Relaxed structures: Pm-3m YPd3(100) on I4/mmm TiGa3(001)

4 cells of YPd3(100) on 5 of TiGa3(001), with [001] along [120]; the film is strained by +2.7% and +2.7% in the plane and −2.8% along its normal. The learned potential PET-MAD placed the film on the substrate, for up to three pairs of terminations. DFT then relaxed up to 6 Å on each side of the interface, with the rest of the substrate held and the rest of the film rigid, and the same atoms of each slab alone.

The interface (45 Ga, 36 Pd, 15 Ti and 12 Y atoms), relaxed in r2SCAN+rVV10:
108
Lattice="3.7507 7.5015 0 -7.5015 3.7507 0 0 0 36" pbc="T T F"
Ga -3.749 1.879 6.533
Ga 0.002 1.879 6.533
Ga -5.626 3.754 6.528
Ga -1.876 3.753 6.528
Ga 1.875 3.753 6.528
Ga -3.749 5.629 6.533
Ga 0.002 5.629 6.533
Ga -1.876 7.504 6.528
Ga 1.875 7.504 6.528
Ga -3.749 9.38 6.533
Ga -1.871 1.872 8.66
Ga -5.622 5.623 8.66
Ga -1.871 5.623 8.66
Ga 1.88 5.623 8.66
Ga -1.871 9.373 8.66
Ti -3.75 3.745 8.773
Ti 0.001 3.745 8.773
Ti -3.75 7.496 8.773
Ti 0.001 7.496 8.773
Ti -3.75 11.247 8.773
Ga -3.748 1.877 10.872
Ga 0.003 1.877 10.872
Ga -5.626 3.752 10.872
Ga -1.875 3.752 10.872
Ga 1.876 3.752 10.872
Ga -3.748 5.627 10.872
Ga 0.003 5.627 10.872
Ga -1.875 7.503 10.872
Ga 1.876 7.503 10.872
Ga -3.748 9.378 10.872
Ga -3.747 3.757 13.028
Ga -0.004 3.754 13.028
Ga -3.744 7.499 13.028
Ga -0.001 7.496 13.028
Ti -1.879 1.87 13.068
Ga -7.5 3.751 13.053
Ti -5.63 5.631 13.068
Ti -1.874 5.626 13.052
Ti 1.882 5.622 13.068
Ti -1.869 9.383 13.068
Ga -3.749 1.876 15.247
Ga -0.036 1.879 15.248
Ga -5.621 3.79 15.248
Ga -1.904 3.784 15.228
Ga -0.03 5.597 15.228
Ga -3.716 5.657 15.229
Ga -5.624 7.502 15.247
Ga -1.843 7.47 15.228
Ga 1.875 7.464 15.248
Ga -3.711 9.375 15.249
Ga -1.894 1.896 17.405
Ti -0.033 3.746 17.382
Ti -3.754 3.788 17.383
Ga -5.605 5.649 17.404
Ga 1.86 5.607 17.405
Ti -3.712 7.51 17.383
Ti 0.01 7.467 17.383
Ga -1.851 9.361 17.404
Ti -7.498 3.753 17.521
Ga -1.872 5.628 17.946
Pd 0.398 2.028 19.416
Pd -5.473 3.358 19.417
Pd -1.965 3.52 19.37
Pd 0.237 5.535 19.37
Pd -3.981 5.719 19.368
Pd -1.78 7.738 19.368
Pd 1.731 7.896 19.415
Pd -4.141 9.232 19.417
Y -3.744 1.877 21.379
Y -5.618 7.504 21.379
Y -1.87 5.631 21.511
Y -7.495 3.756 21.564
Pd -0.912 2.784 21.708
Pd -4.715 4.673 21.708
Pd 0.979 6.585 21.708
Pd -2.824 8.478 21.708
Pd -1.885 0.953 23.533
Pd -5.603 2.807 23.533
Pd -2.814 3.74 23.506
Pd 0.021 4.685 23.506
Pd -6.545 5.646 23.533
Pd -3.758 6.576 23.506
Pd -0.923 7.519 23.506
Pd -4.692 9.364 23.533
Y -3.746 1.879 25.481
Pd -0.929 2.817 25.491
Y -7.497 3.754 25.481
Pd -4.68 4.693 25.491
Y -1.871 5.63 25.481
Pd 0.946 6.568 25.491
Y -5.621 7.505 25.481
Pd -2.804 8.444 25.491
Pd -1.868 0.943 27.497
Pd -5.619 2.819 27.497
Pd -2.803 3.756 27.498
Pd 0.007 4.694 27.497
Pd -6.554 5.631 27.498
Pd -3.744 6.569 27.497
Pd -0.928 7.506 27.498
Pd -4.678 9.382 27.498
Pd -0.929 2.818 29.275
Pd -4.68 4.694 29.275
Pd 0.946 6.569 29.275
Pd -2.804 8.444 29.275
Y -3.742 1.884 29.505
Y -7.493 3.76 29.505
Y -1.867 5.635 29.505
Y -5.617 7.511 29.505

The strained slab of Pm-3m YPd3(100) alone (36 Pd and 12 Y atoms), relaxed in r2SCAN+rVV10:
48
Lattice="3.7507 7.5015 0 -7.5015 3.7507 0 0 0 23.04" pbc="T T F"
Pd -1.865 0.947 6.598
Pd -5.616 2.822 6.598
Pd -2.803 3.76 6.598
Pd 0.011 4.697 6.598
Pd -6.554 5.635 6.598
Pd -3.74 6.573 6.598
Pd -0.928 7.51 6.598
Pd -4.679 9.386 6.598
Y -3.74 1.882 8.463
Pd -0.927 2.821 8.509
Y -7.49 3.758 8.463
Pd -4.678 4.696 8.509
Y -1.864 5.633 8.463
Pd 0.949 6.571 8.509
Y -5.615 7.508 8.463
Pd -2.802 8.447 8.509
Pd -1.865 0.945 10.478
Pd -5.615 2.82 10.478
Pd -2.802 3.757 10.478
Pd 0.011 4.695 10.478
Pd -6.553 5.632 10.478
Pd -3.74 6.571 10.478
Pd -0.926 7.507 10.478
Pd -4.677 9.383 10.478
Y -3.74 1.88 12.418
Pd -0.923 2.818 12.428
Y -7.491 3.755 12.418
Pd -4.674 4.694 12.428
Y -1.865 5.63 12.418
Pd 0.952 6.569 12.428
Y -5.616 7.506 12.418
Pd -2.799 8.444 12.428
Pd -1.863 0.944 14.434
Pd -5.614 2.82 14.434
Pd -2.798 3.756 14.435
Pd 0.013 4.695 14.434
Pd -6.549 5.632 14.435
Pd -3.738 6.57 14.434
Pd -0.922 7.507 14.435
Pd -4.673 9.382 14.435
Pd -0.924 2.819 16.212
Pd -4.674 4.694 16.212
Pd 0.952 6.57 16.212
Pd -2.799 8.445 16.212
Y -3.737 1.885 16.442
Y -7.487 3.76 16.442
Y -1.861 5.636 16.442
Y -5.612 7.511 16.442

The interface (45 Ga, 36 Pd, 15 Ti and 12 Y atoms), relaxed in r2SCAN+rVV10:
108
Lattice="3.7507 7.5015 0 -7.5015 3.7507 0 0 0 38.4" pbc="T T F"
Ga -3.746 3.735 7.687
Ga 0.005 3.735 7.687
Ga -3.746 7.486 7.687
Ga 0.005 7.486 7.687
Ga -3.746 11.237 7.687
Ti -1.871 1.864 8.003
Ti -5.622 5.615 8.003
Ti -1.871 5.615 8.003
Ti 1.88 5.615 8.003
Ti -1.871 9.365 8.003
Ga 0.003 1.872 10.096
Ga -5.62 3.747 10.095
Ga -1.869 3.747 10.095
Ga -3.748 5.623 10.096
Ga 0.003 5.623 10.096
Ga -5.62 7.498 10.095
Ga -1.869 7.498 10.095
Ga 1.882 7.498 10.095
Ga -3.748 9.374 10.096
Ga 0.003 9.374 10.096
Ga -1.873 1.871 12.228
Ga -5.623 5.622 12.228
Ga -1.873 5.622 12.228
Ga 1.878 5.622 12.228
Ga -1.873 9.373 12.228
Ti -3.75 3.747 12.344
Ti 0.001 3.747 12.344
Ti -3.75 7.498 12.344
Ti 0.001 7.498 12.344
Ti -3.75 11.248 12.344
Ga 0.013 1.871 14.479
Ga -5.627 3.736 14.477
Ga -1.859 3.741 14.478
Ga -3.755 5.608 14.479
Ga 0.007 5.639 14.48
Ga -5.623 7.497 14.488
Ga -1.89 7.503 14.481
Ga 1.878 7.508 14.479
Ga -3.76 9.375 14.477
Ga 0.001 9.371 14.488
Ga -0.002 0.001 16.645
Ti -1.879 5.633 16.613
Ti 1.88 5.629 16.649
Ti -1.883 9.375 16.648
Ti -1.868 1.867 16.656
Ga -3.742 3.727 16.679
Ga 0.021 3.755 16.687
Ti -5.628 5.616 16.655
Ga -3.773 7.491 16.698
Ga -0.005 7.52 16.704
Ga -0.054 1.909 18.742
Ga -5.584 3.782 18.705
Ga -1.872 3.78 18.705
Ga -3.732 5.626 18.747
Ga -0.015 5.611 18.735
Ga 1.851 7.438 18.735
Ga -3.703 9.341 18.7
Ga -1.856 7.489 18.771
Ga -3.676 1.884 19.108
Ga -5.612 7.527 19.112
Pd -3.404 3.95 20.643
Pd -0.197 3.982 20.601
Pd -5.918 5.39 20.598
Pd -0.207 7.291 20.619
Pd -2.049 9.677 20.571
Pd -1.561 1.427 20.714
Pd 2.335 5.875 20.68
Pd -3.532 7.184 20.663
Y -1.804 5.659 22.625
Y -7.409 3.772 22.674
Y -3.712 1.908 22.77
Y -5.598 7.537 22.77
Pd -0.897 2.862 22.948
Pd -4.611 4.75 22.928
Pd 0.993 6.62 22.945
Pd -2.766 8.465 22.927
Pd -1.812 0.975 24.773
Pd -5.572 2.865 24.767
Pd -2.754 3.81 24.76
Pd 0.04 4.746 24.76
Pd -6.514 5.662 24.77
Pd -3.683 6.602 24.76
Pd -0.896 7.532 24.759
Pd -4.624 9.422 24.769
Y -3.698 1.919 26.727
Pd -0.881 2.857 26.737
Y -7.449 3.794 26.727
Pd -4.631 4.733 26.737
Y -1.822 5.669 26.727
Pd 0.995 6.608 26.737
Y -5.573 7.545 26.727
Pd -2.756 8.483 26.737
Pd -1.82 0.983 28.743
Pd -5.571 2.859 28.743
Pd -2.755 3.796 28.744
Pd 0.055 4.734 28.743
Pd -6.506 5.671 28.744
Pd -3.695 6.61 28.743
Pd -0.88 7.546 28.744
Pd -4.63 9.422 28.744
Pd -0.881 2.858 30.521
Pd -4.632 4.734 30.521
Pd 0.995 6.609 30.521
Pd -2.756 8.484 30.521
Y -3.694 1.924 30.751
Y -7.445 3.8 30.751
Y -1.819 5.675 30.751
Y -5.569 7.55 30.751

The interface (45 Ga, 36 Pd, 15 Ti and 12 Y atoms), relaxed in r2SCAN+rVV10:
108
Lattice="3.7507 7.5015 0 -7.5015 3.7507 0 0 0 38.4" pbc="T T F"
Ga -3.746 3.735 7.561
Ga 0.005 3.735 7.561
Ga -3.746 7.486 7.561
Ga 0.005 7.486 7.561
Ga -3.746 11.237 7.561
Ti -1.871 1.864 7.878
Ti -5.622 5.615 7.878
Ti -1.871 5.615 7.878
Ti 1.88 5.615 7.878
Ti -1.871 9.365 7.878
Ga 0.003 1.872 9.971
Ga -5.62 3.747 9.97
Ga -1.869 3.747 9.97
Ga -3.748 5.623 9.971
Ga 0.003 5.623 9.971
Ga -5.62 7.498 9.97
Ga -1.869 7.498 9.97
Ga 1.882 7.498 9.97
Ga -3.748 9.374 9.971
Ga 0.003 9.374 9.971
Ga -1.873 1.871 12.103
Ga -5.623 5.622 12.103
Ga -1.873 5.622 12.103
Ga 1.878 5.622 12.103
Ga -1.873 9.373 12.103
Ti -3.75 3.747 12.219
Ti 0.001 3.747 12.219
Ti -3.75 7.498 12.219
Ti 0.001 7.498 12.219
Ti -3.75 11.248 12.219
Ga -1.875 3.747 14.341
Ga -3.75 9.373 14.341
Ga 0.009 1.882 14.355
Ga -5.636 3.755 14.354
Ga -3.758 5.612 14.354
Ga 0.007 5.619 14.364
Ga -5.616 7.489 14.355
Ga -1.879 7.491 14.364
Ga 1.879 7.504 14.365
Ga -0.006 9.377 14.365
Ga -0.002 0.028 16.54
Ti -1.881 1.849 16.489
Ga -3.784 3.746 16.54
Ga 0.031 3.749 16.541
Ti -1.871 5.647 16.487
Ti 1.851 5.627 16.489
Ga -3.75 7.466 16.541
Ti -1.852 9.368 16.487
Ti -5.627 5.623 16.666
Ga 0 7.498 16.718
Ga -1.879 3.749 18.3
Ga -3.75 9.373 18.3
Ga -3.711 1.906 18.804
Ga -0.108 1.904 18.796
Ga -5.66 3.645 18.795
Ga 1.905 3.851 18.797
Ga -3.652 5.591 18.796
Ga -0.046 5.59 18.801
Ga -1.911 7.54 18.801
Ga 1.905 7.454 18.803
Pd -0.943 0.916 21.065
Pd -4.679 2.816 21.066
Y -1.892 3.75 21.129
Pd 0.903 4.677 21.063
Y -5.636 5.622 21.106
Pd -2.833 6.586 21.064
Y -3.767 9.377 21.129
Y -0.01 7.498 21.219
Pd -0.017 2.791 23.03
Pd -6.556 3.745 23.032
Pd -3.761 4.707 23.033
Pd -4.722 7.503 23.032
Pd -2.818 1.885 23.056
Pd -0.96 5.612 23.055
Pd 1.873 6.553 23.057
Pd -1.901 8.446 23.054
Pd -0.947 0.932 25.036
Pd -4.699 2.816 25.036
Y -1.888 3.748 25.048
Pd 0.92 4.682 25.036
Y -5.641 5.625 25.04
Pd -2.831 6.565 25.036
Y -3.764 9.374 25.048
Y -0.015 7.5 25.055
Pd -2.827 1.874 26.979
Pd -0.014 2.811 26.979
Pd -6.578 3.749 26.979
Pd -3.765 4.686 26.979
Pd -0.952 5.624 26.979
Pd 1.861 6.561 26.979
Pd -4.702 7.5 26.979
Pd -1.89 8.437 26.979
Pd -0.952 0.937 28.948
Pd -4.702 2.812 28.948
Pd 0.924 4.688 28.948
Pd -2.827 6.563 28.948
Y -1.887 3.751 28.993
Y -5.638 5.626 28.993
Y -0.012 7.502 28.993
Y -3.762 9.377 28.993
Pd -2.828 1.877 30.859
Pd -0.014 2.814 30.859
Pd -6.579 3.753 30.859
Pd -3.764 4.689 30.859
Pd -0.952 5.628 30.859
Pd 1.862 6.564 30.859
Pd -4.703 7.503 30.859
Pd -1.889 8.44 30.859

The strained slab of Pm-3m YPd3(100) alone (36 Pd and 12 Y atoms), relaxed in r2SCAN+rVV10:
48
Lattice="3.7507 7.5015 0 -7.5015 3.7507 0 0 0 23.04" pbc="T T F"
Y -1.899 3.749 6.687
Y -5.65 5.624 6.687
Y -0.023 7.499 6.687
Y -3.774 9.374 6.687
Pd -0.961 0.934 6.851
Pd -4.712 2.809 6.851
Pd 0.914 4.684 6.851
Pd -2.837 6.559 6.851
Pd -2.837 1.872 8.628
Pd -0.024 2.809 8.628
Pd -6.587 3.747 8.628
Pd -3.775 4.684 8.628
Pd -0.961 5.622 8.628
Pd 1.852 6.56 8.628
Pd -4.712 7.498 8.628
Pd -1.899 8.435 8.627
Pd -0.961 0.934 10.621
Pd -4.712 2.809 10.621
Y -1.899 3.747 10.626
Pd 0.914 4.684 10.621
Y -5.65 5.622 10.626
Pd -2.837 6.56 10.621
Y -0.024 7.498 10.626
Y -3.774 9.373 10.627
Pd -2.837 1.871 12.562
Pd -0.024 2.809 12.562
Pd -6.587 3.747 12.562
Pd -3.775 4.684 12.562
Pd -0.961 5.622 12.562
Pd 1.851 6.559 12.562
Pd -4.712 7.498 12.562
Pd -1.899 8.435 12.562
Pd -0.961 0.935 14.531
Pd -4.712 2.81 14.531
Pd 0.914 4.686 14.531
Pd -2.837 6.561 14.531
Y -1.897 3.749 14.576
Y -5.648 5.624 14.576
Y -0.022 7.499 14.576
Y -3.772 9.375 14.576
Pd -2.837 1.875 16.442
Pd -0.024 2.812 16.442
Pd -6.588 3.75 16.442
Pd -3.774 4.687 16.442
Pd -0.962 5.626 16.442
Pd 1.852 6.562 16.442
Pd -4.713 7.501 16.442
Pd -1.899 8.438 16.442
